Relaxed structures: C2/c Pd5B2(100) on 4H SiC(11-20)

2 cells of Pd5B2(100) on 1 of SiC(11-20), with [001] along [1-100]; the film is strained by +1.4% and −2.8% in the plane and +0.7% along its normal. The learned potential PET-MAD placed the film on the substrate, for up to three pairs of terminations. DFT then relaxed up to 6 Å on each side of the interface, with the rest of the substrate held and the rest of the film rigid, and the same atoms of each slab alone.

The interface (16 B, 48 C, 40 Pd and 48 Si atoms), relaxed in r2SCAN+rVV10:
152
Lattice="5.3243 0 0 0 10.0628 0 0 0 43.2" pbc="T T F"
C 2.645 1.851 6.62
C 2.679 6.88 6.625
C 0.902 4.351 6.702
C 4.418 9.383 6.703
Si 2.85 0.123 6.862
Si 1.081 2.62 6.889
Si 2.468 5.153 6.865
Si 4.242 7.652 6.891
Si 3.545 2.509 8.111
Si 5.302 5.022 8.137
Si 1.777 7.544 8.112
Si 0.018 10.053 8.139
C 5.302 1.866 8.158
C 3.55 4.388 8.156
C 0.02 6.898 8.158
C 1.769 9.423 8.155
C 2.665 1.886 9.696
Si 0.885 2.518 9.727
C 0.871 4.41 9.708
Si 2.649 5.029 9.723
C 2.658 6.919 9.695
Si 4.438 7.549 9.727
C 4.45 9.441 9.711
Si 2.672 10.06 9.723
C 5.322 1.882 11.247
Si 3.547 2.513 11.241
C 3.547 4.406 11.244
Si 5.322 5.027 11.247
C 0.002 6.913 11.247
Si 1.776 7.545 11.241
C 1.777 9.437 11.244
Si 0.002 10.059 11.247
C 2.662 1.884 12.781
Si 0.887 2.515 12.781
C 0.887 4.407 12.781
Si 2.662 5.03 12.781
C 2.662 6.916 12.781
Si 4.437 7.546 12.781
C 4.437 9.438 12.781
Si 2.662 10.062 12.781
C 0 1.884 14.318
Si 3.549 2.515 14.318
C 3.549 4.407 14.318
Si 0 5.03 14.318
C 0 6.916 14.318
Si 1.775 7.546 14.318
C 1.775 9.438 14.318
Si 0 10.062 14.318
C 2.662 1.884 15.855
Si 0.887 2.515 15.855
C 0.887 4.407 15.855
Si 2.662 5.03 15.855
C 2.662 6.916 15.855
Si 4.437 7.546 15.855
C 4.437 9.438 15.855
Si 2.662 10.062 15.855
C 0 1.884 17.392
Si 3.549 2.515 17.392
C 3.549 4.407 17.392
Si 0 5.03 17.392
C 0 6.916 17.392
Si 1.775 7.546 17.392
C 1.775 9.438 17.392
Si 0 10.062 17.392
Si 2.662 0.002 18.919
C 2.651 1.886 18.928
Si 0.876 2.518 18.94
C 0.882 4.41 18.938
Si 2.658 5.031 18.922
C 2.667 6.915 18.927
Si 4.441 7.548 18.935
C 4.436 9.441 18.932
C 1.774 9.442 20.44
Si 0.001 0.004 20.475
C 5.303 1.891 20.483
Si 3.531 2.528 20.46
C 3.54 4.412 20.45
Si 5.315 5.034 20.483
C 0.006 6.92 20.477
Si 1.778 7.557 20.454
Si 2.674 0.012 21.967
C 2.598 1.875 21.989
C 0.882 4.404 22.034
Si 2.642 5.035 21.985
C 2.696 6.9 21.993
Si 4.451 7.546 22.038
C 4.421 9.433 22.011
Si 0.842 2.515 22.055
C 1.703 9.406 23.337
Si 3.557 2.556 23.409
C 3.607 4.368 23.386
Si 1.701 7.605 23.372
C 5.226 1.836 23.547
Si 5.309 5.045 23.591
C 0.038 6.893 23.553
Si 0.013 10.053 23.56
Pd 2.477 4.063 25.155
Pd 4.9 8.248 25.227
Pd 5.227 3.164 25.306
Pd 2.273 9.012 25.316
Pd 3.037 1.586 26.318
Pd 0.329 0.607 26.367
Pd 0.379 5.671 26.352
Pd 3.021 6.602 26.417
B 3.857 4.655 26.632
B 1.146 7.644 26.687
B 3.805 9.685 26.685
B 1.198 2.505 26.803
Pd 2.245 4.006 27.869
Pd 4.906 3.331 27.964
Pd 4.925 8.338 27.95
Pd 2.26 9.008 27.964
Pd 4.123 0.816 28.823
Pd 1.461 1.486 28.826
Pd 4.139 5.83 28.837
Pd 1.478 6.495 28.837
B 2.585 0.101 30.079
B 5.231 2.186 30.08
B 2.584 5.136 30.086
B 5.235 7.22 30.057
Pd 3.371 3.207 30.384
Pd 0.725 4.123 30.386
Pd 3.385 8.233 30.403
Pd 0.726 9.155 30.393
Pd 4.124 0.8 31.551
Pd 1.459 1.491 31.551
Pd 4.124 5.831 31.551
Pd 1.459 6.522 31.551
Pd 4.896 3.179 32.817
Pd 2.236 4.145 32.82
Pd 4.896 8.21 32.817
Pd 2.236 9.177 32.82
B 0.36 0.11 32.941
B 3.019 2.182 32.935
B 0.36 5.142 32.941
B 3.019 7.213 32.935
Pd 4.152 0.742 34.234
Pd 1.488 1.56 34.235
Pd 4.152 5.773 34.234
Pd 1.488 6.592 34.235
Pd 3.423 3.27 35.366
Pd 0.762 4.065 35.366
Pd 3.423 8.302 35.366
Pd 0.762 9.096 35.366
B 1.785 2.424 36.223
B 4.447 4.91 36.223
B 1.785 7.455 36.223
B 4.447 9.942 36.223
Pd 2.567 0.58 36.697
Pd 5.229 1.723 36.697
Pd 2.567 5.612 36.697
Pd 5.229 6.755 36.697

The strained slab of C2/c Pd5B2(100) alone (16 B and 40 Pd atoms), relaxed in r2SCAN+rVV10:
56
Lattice="5.3243 0 0 0 10.0628 0 0 0 25.6" pbc="T T F"
Pd 4.861 3.333 7.073
Pd 2.198 4.075 7.072
Pd 4.859 8.364 7.071
Pd 2.197 9.107 7.071
Pd 0.301 0.737 8.225
Pd 2.963 1.64 8.226
Pd 0.301 5.769 8.225
Pd 2.963 6.672 8.225
B 1.105 2.722 8.364
B 3.767 4.688 8.361
B 1.104 7.754 8.362
B 3.766 9.718 8.359
Pd 4.883 3.331 9.737
Pd 2.221 4.081 9.736
Pd 4.884 8.362 9.736
Pd 2.222 9.112 9.735
Pd 4.152 0.811 10.652
Pd 1.489 1.569 10.652
Pd 4.152 5.843 10.652
Pd 1.49 6.601 10.652
B 2.548 0.15 11.857
B 5.209 2.234 11.857
B 2.548 5.181 11.858
B 5.21 7.266 11.856
Pd 3.353 3.243 12.178
Pd 0.691 4.172 12.177
Pd 3.353 8.274 12.177
Pd 0.692 9.204 12.177
Pd 4.086 0.847 13.356
Pd 1.421 1.538 13.356
Pd 4.086 5.878 13.356
Pd 1.421 6.569 13.356
Pd 4.858 3.226 14.622
Pd 2.198 4.192 14.626
Pd 4.858 8.257 14.622
Pd 2.198 9.224 14.626
B 0.323 0.157 14.747
B 2.981 2.229 14.74
B 0.323 5.189 14.747
B 2.981 7.26 14.74
Pd 4.114 0.789 16.04
Pd 1.45 1.607 16.041
Pd 4.114 5.82 16.04
Pd 1.45 6.639 16.041
Pd 3.386 3.317 17.172
Pd 0.724 4.112 17.171
Pd 3.386 8.348 17.172
Pd 0.724 9.143 17.171
B 1.747 2.471 18.029
B 4.409 4.957 18.028
B 1.747 7.502 18.029
B 4.409 9.989 18.028
Pd 2.529 0.627 18.502
Pd 5.191 1.77 18.502
Pd 2.529 5.659 18.502
Pd 5.191 6.802 18.502

The interface (16 B, 48 C, 40 Pd and 48 Si atoms), relaxed in r2SCAN+rVV10:
152
Lattice="5.3243 0 0 0 10.0628 0 0 0 43.2" pbc="T T F"
C 2.645 1.851 6.503
C 2.679 6.88 6.507
C 0.902 4.351 6.585
C 4.418 9.383 6.586
Si 2.85 0.123 6.745
Si 2.468 5.153 6.748
Si 1.081 2.62 6.772
Si 4.242 7.652 6.774
C 5.302 1.866 8.041
Si 3.545 2.509 7.994
C 3.55 4.388 8.039
Si 5.302 5.022 8.02
C 0.02 6.898 8.041
Si 1.777 7.544 7.995
C 1.769 9.423 8.039
Si 0.018 10.053 8.022
C 2.665 1.886 9.579
Si 0.885 2.518 9.61
C 0.871 4.41 9.591
Si 2.649 5.029 9.606
C 2.658 6.919 9.578
Si 4.438 7.549 9.61
C 4.45 9.441 9.594
Si 2.672 10.06 9.606
C 5.322 1.882 11.13
Si 3.547 2.513 11.123
C 3.547 4.406 11.127
Si 5.322 5.027 11.13
C 0.002 6.913 11.13
Si 1.776 7.545 11.124
C 1.777 9.437 11.127
Si 0.002 10.059 11.13
C 2.662 1.884 12.664
Si 0.887 2.515 12.664
C 0.887 4.407 12.664
Si 2.662 5.03 12.664
C 2.662 6.916 12.664
Si 4.437 7.546 12.664
C 4.437 9.438 12.664
Si 2.662 10.062 12.664
C 0 1.884 14.201
Si 3.549 2.515 14.201
C 3.549 4.407 14.201
Si 0 5.03 14.201
C 0 6.916 14.201
Si 1.775 7.546 14.201
C 1.775 9.438 14.201
Si 0 10.062 14.201
C 2.662 1.884 15.738
Si 0.887 2.515 15.738
C 0.887 4.407 15.738
Si 2.662 5.03 15.738
C 2.662 6.916 15.738
Si 4.437 7.546 15.738
C 4.437 9.438 15.738
Si 2.662 10.062 15.738
C 0 1.884 17.275
Si 3.549 2.515 17.275
C 3.549 4.407 17.275
Si 0 5.03 17.275
C 0 6.916 17.275
Si 1.775 7.546 17.275
C 1.775 9.438 17.275
Si 0 10.062 17.275
Si 2.663 0.001 18.809
C 2.665 1.887 18.815
Si 0.889 2.516 18.812
C 0.889 4.409 18.804
Si 2.662 5.03 18.81
C 2.662 6.916 18.822
Si 4.438 7.55 18.818
C 4.437 9.44 18.813
C 3.552 4.42 20.341
Si 5.322 5.034 20.336
C 1.773 9.435 20.34
Si 0.002 0.002 20.352
C 0.006 1.887 20.353
Si 3.561 2.528 20.351
C 5.323 6.92 20.365
Si 1.77 7.553 20.355
C 0.914 4.404 21.843
Si 2.672 0.011 21.857
C 2.663 1.87 21.872
Si 0.909 2.523 21.882
Si 2.667 5.036 21.898
C 2.669 6.922 21.925
Si 4.432 7.552 21.908
C 4.43 9.432 21.882
C 3.62 4.321 23.288
Si 5.302 0.014 23.435
C 0.022 1.88 23.392
Si 3.575 2.505 23.383
Si 0.036 5.009 23.388
C 0.006 6.877 23.429
Si 1.717 7.628 23.359
C 1.765 9.524 23.387
Pd 1.766 3.792 24.783
B 2.381 9.999 24.787
B 0.132 2.218 24.924
B 5.008 7.328 24.897
Pd 4.331 9.231 25.387
Pd 4.476 4.25 25.466
Pd 1.732 8.082 25.612
Pd 3.406 1.68 25.671
B 2.664 5.226 25.924
Pd 0.907 0.891 26.332
Pd 3.811 6.761 26.571
Pd 0.976 5.784 26.845
Pd 0.212 3.217 27.691
Pd 2.913 4.068 27.732
Pd 2.932 9.359 27.734
Pd 0.282 8.516 27.783
B 1.286 4.775 28.892
B 3.963 7.855 28.934
B 1.339 9.885 29.037
Pd 4.797 0.826 29.113
Pd 2.138 1.756 29.112
B 4.021 2.755 29.074
Pd 4.783 5.872 29.185
Pd 2.145 6.781 29.158
Pd 0.223 3.467 30.415
Pd 2.888 4.158 30.415
Pd 0.223 8.498 30.415
Pd 2.888 9.189 30.415
Pd 0.981 0.83 31.646
Pd 3.637 1.78 31.643
Pd 0.981 5.861 31.646
Pd 3.637 6.811 31.643
B 1.764 2.785 31.896
B 4.429 4.858 31.89
B 1.764 7.817 31.896
B 4.429 9.889 31.89
Pd 0.179 3.446 33.125
Pd 2.844 4.198 33.125
Pd 0.179 8.477 33.125
Pd 2.844 9.229 33.125
Pd 4.774 0.928 34.05
Pd 4.774 5.96 34.05
Pd 2.111 1.685 34.052
Pd 2.111 6.716 34.052
B 3.227 0.34 35.415
B 0.564 2.271 35.417
B 3.227 5.371 35.415
B 0.564 7.302 35.417
Pd 4.056 3.38 35.575
Pd 1.395 4.259 35.574
Pd 4.056 8.411 35.575
Pd 1.395 9.29 35.574
Pd 4.803 0.923 36.713
Pd 2.141 1.684 36.714
Pd 4.803 5.954 36.713
Pd 2.141 6.716 36.714

The strained slab of C2/c Pd5B2(100) alone (16 B and 40 Pd atoms), relaxed in r2SCAN+rVV10:
56
Lattice="5.3243 0 0 0 10.0628 0 0 0 25.6" pbc="T T F"
Pd 1.799 3.27 7.091
Pd 4.461 4.389 7.09
Pd 1.799 8.299 7.092
Pd 4.461 9.419 7.09
B 2.576 0.075 7.542
B 5.239 2.551 7.544
B 2.576 5.109 7.543
B 5.239 7.581 7.545
Pd 0.925 0.922 8.394
Pd 3.587 1.704 8.394
Pd 0.926 5.953 8.397
Pd 3.588 6.736 8.396
Pd 0.216 3.411 9.531
Pd 2.88 4.248 9.53
Pd 0.216 8.444 9.531
Pd 2.879 9.28 9.53
B 1.347 4.874 10.85
Pd 4.792 0.828 10.928
Pd 2.129 1.806 10.925
B 4.009 2.79 10.855
Pd 4.792 5.859 10.928
Pd 2.13 6.837 10.927
B 4.009 7.822 10.854
B 1.347 9.906 10.851
Pd 0.254 3.49 12.223
Pd 2.919 4.181 12.223
Pd 0.254 8.521 12.223
Pd 2.919 9.212 12.223
Pd 1.012 0.853 13.454
Pd 3.668 1.803 13.451
Pd 1.012 5.884 13.454
Pd 3.668 6.834 13.451
B 1.795 2.808 13.704
B 4.46 4.881 13.698
B 1.795 7.839 13.704
B 4.46 9.912 13.698
Pd 0.21 3.468 14.933
Pd 2.875 4.221 14.933
Pd 0.21 8.5 14.933
Pd 2.875 9.252 14.933
Pd 4.805 0.951 15.857
Pd 2.142 1.708 15.86
Pd 4.805 5.982 15.857
Pd 2.142 6.739 15.86
B 3.259 0.362 17.223
B 0.595 2.294 17.225
B 3.259 5.394 17.223
B 0.595 7.325 17.225
Pd 4.087 3.403 17.382
Pd 1.427 4.282 17.382
Pd 4.087 8.434 17.382
Pd 1.427 9.313 17.382
Pd 4.834 0.946 18.521
Pd 2.172 1.707 18.522
Pd 4.834 5.977 18.521
Pd 2.172 6.738 18.522

The interface (16 B, 48 C, 40 Pd and 48 Si atoms), relaxed in r2SCAN+rVV10:
152
Lattice="5.3243 0 0 0 10.0628 0 0 0 44.8" pbc="T T F"
C 2.645 1.851 7.286
C 2.679 6.88 7.29
C 0.902 4.351 7.368
C 4.418 9.383 7.369
Si 2.85 0.123 7.528
Si 2.468 5.153 7.531
Si 1.081 2.62 7.555
Si 4.242 7.652 7.557
C 5.302 1.866 8.824
Si 3.545 2.509 8.777
C 3.55 4.388 8.822
Si 5.302 5.022 8.803
C 0.02 6.898 8.824
Si 1.777 7.544 8.778
C 1.769 9.423 8.822
Si 0.018 10.053 8.805
C 2.665 1.886 10.362
Si 0.885 2.518 10.393
C 0.871 4.41 10.374
Si 2.649 5.029 10.389
C 2.658 6.919 10.361
Si 4.438 7.549 10.393
C 4.45 9.441 10.377
Si 2.672 10.06 10.389
C 5.322 1.882 11.913
Si 3.547 2.513 11.906
C 3.547 4.406 11.91
Si 5.322 5.027 11.912
C 0.002 6.913 11.913
Si 1.776 7.545 11.907
C 1.777 9.437 11.91
Si 0.002 10.059 11.913
C 2.662 1.884 13.447
Si 0.887 2.515 13.447
C 0.887 4.407 13.447
Si 2.662 5.03 13.447
C 2.662 6.916 13.447
Si 4.437 7.546 13.447
C 4.437 9.438 13.447
Si 2.662 10.062 13.447
C 0 1.884 14.984
Si 3.549 2.515 14.984
C 3.549 4.407 14.984
Si 0 5.03 14.984
C 0 6.916 14.984
Si 1.775 7.546 14.984
C 1.775 9.438 14.984
Si 0 10.062 14.984
C 2.662 1.884 16.521
Si 0.887 2.515 16.521
C 0.887 4.407 16.521
Si 2.662 5.03 16.521
C 2.662 6.916 16.521
Si 4.437 7.546 16.521
C 4.437 9.438 16.521
Si 2.662 10.062 16.521
C 0 1.884 18.058
Si 3.549 2.515 18.058
C 3.549 4.407 18.058
Si 0 5.03 18.058
C 0 6.916 18.058
Si 1.775 7.546 18.058
C 1.775 9.438 18.058
Si 0 10.062 18.058
C 2.658 1.883 19.591
Si 0.883 2.515 19.601
C 0.888 4.408 19.598
Si 2.662 5.032 19.585
C 2.673 6.917 19.593
Si 4.448 7.548 19.606
C 4.444 9.44 19.605
Si 2.668 10.061 19.589
Si 0.013 0 21.149
C 5.319 1.887 21.142
Si 3.547 2.523 21.117
C 3.55 4.409 21.106
Si 0 5.032 21.141
C 0.022 6.919 21.149
Si 1.794 7.557 21.124
C 1.788 9.441 21.118
Si 2.65 5.038 22.636
Si 2.689 0.001 22.654
C 2.63 1.865 22.654
Si 0.873 2.508 22.707
C 0.901 4.398 22.68
C 2.723 6.902 22.656
Si 4.482 7.54 22.723
C 4.447 9.43 22.7
Si 3.634 2.571 24.022
C 3.62 4.369 24.01
Si 1.752 7.597 24.058
C 1.732 9.401 24.059
C 5.288 1.85 24.221
Si 5.311 5.016 24.229
C 0.093 6.866 24.226
Si 0.026 0.002 24.253
Pd 0.404 3.205 25.913
Pd 2.811 9.004 25.859
Pd 3.039 3.925 25.982
Pd 0.073 8.185 25.993
Pd 4.929 0.618 27.212
Pd 4.95 5.608 27.202
Pd 2.244 6.577 27.217
Pd 2.275 1.55 27.313
B 4.16 2.572 27.347
B 1.496 4.615 27.288
B 1.457 9.674 27.28
B 4.104 7.507 27.5
Pd 0.431 3.264 28.621
Pd 3.088 3.985 28.629
Pd 0.465 8.305 28.633
Pd 3.11 9.052 28.574
Pd 3.777 6.631 29.701
Pd 1.129 0.647 29.775
Pd 3.797 1.59 29.773
Pd 1.12 5.684 29.765
B 1.924 2.566 30.147
B 4.582 4.732 30.147
B 4.587 9.739 30.128
B 1.921 7.602 30.151
Pd 0.322 3.293 31.312
Pd 2.992 4.008 31.313
Pd 0.322 8.324 31.312
Pd 2.992 9.04 31.313
Pd 4.888 0.779 32.267
Pd 2.231 1.494 32.269
Pd 4.888 5.81 32.267
Pd 2.231 6.526 32.269
B 3.307 0.084 33.46
B 0.644 2.192 33.452
B 3.307 5.115 33.46
B 0.644 7.223 33.452
Pd 4.125 3.206 33.825
Pd 1.463 4.101 33.821
Pd 4.125 8.237 33.825
Pd 1.463 9.133 33.821
Pd 4.846 0.799 34.947
Pd 2.183 1.478 34.947
Pd 4.846 5.83 34.947
Pd 2.183 6.509 34.947
Pd 0.297 3.218 36.348
Pd 2.957 4.089 36.35
Pd 0.297 8.249 36.348
Pd 2.957 9.12 36.35
B 1.121 0.155 36.367
B 3.785 2.121 36.365
B 1.121 5.186 36.367
B 3.785 7.153 36.365
Pd 4.859 0.742 37.606
Pd 2.198 1.534 37.605
Pd 4.859 5.774 37.606
Pd 2.198 6.566 37.605

The strained slab of C2/c Pd5B2(100) alone (16 B and 40 Pd atoms), relaxed in r2SCAN+rVV10:
56
Lattice="5.3243 0 0 0 10.0628 0 0 0 25.6" pbc="T T F"
Pd 0.425 3.249 6.985
Pd 3.087 4.029 6.986
Pd 0.425 8.28 6.985
Pd 3.087 9.06 6.985
B 4.149 2.625 8.198
B 1.487 4.652 8.2
B 4.149 7.656 8.198
B 1.487 9.683 8.199
Pd 4.957 0.675 8.308
Pd 2.295 1.569 8.308
Pd 4.957 5.707 8.309
Pd 2.295 6.601 8.308
Pd 0.399 3.302 9.637
Pd 3.061 3.974 9.638
Pd 0.398 8.333 9.637
Pd 3.06 9.005 9.638
Pd 1.15 0.66 10.802
Pd 3.811 1.583 10.799
Pd 1.15 5.691 10.801
Pd 3.811 6.614 10.8
B 1.941 2.588 11.097
B 4.604 4.688 11.098
B 1.941 7.619 11.097
B 4.604 9.72 11.098
Pd 0.36 3.276 12.323
Pd 3.029 3.992 12.324
Pd 0.36 8.307 12.323
Pd 3.029 9.023 12.324
Pd 4.925 0.762 13.278
Pd 2.268 1.477 13.28
Pd 4.925 5.793 13.278
Pd 2.268 6.509 13.28
B 3.344 0.067 14.47
B 0.682 2.175 14.463
B 3.344 5.098 14.47
B 0.682 7.206 14.463
Pd 4.162 3.189 14.836
Pd 1.5 4.084 14.831
Pd 4.162 8.22 14.836
Pd 1.5 9.116 14.831
Pd 4.883 0.782 15.957
Pd 2.22 1.461 15.957
Pd 4.883 5.813 15.957
Pd 2.22 6.492 15.957
B 1.159 0.138 17.378
B 3.822 2.104 17.375
Pd 0.335 3.201 17.358
Pd 2.995 4.072 17.36
B 1.159 5.169 17.378
B 3.822 7.136 17.375
Pd 0.335 8.232 17.358
Pd 2.995 9.103 17.36
Pd 4.897 0.725 18.616
Pd 2.235 1.517 18.615
Pd 4.897 5.757 18.616
Pd 2.235 6.549 18.615
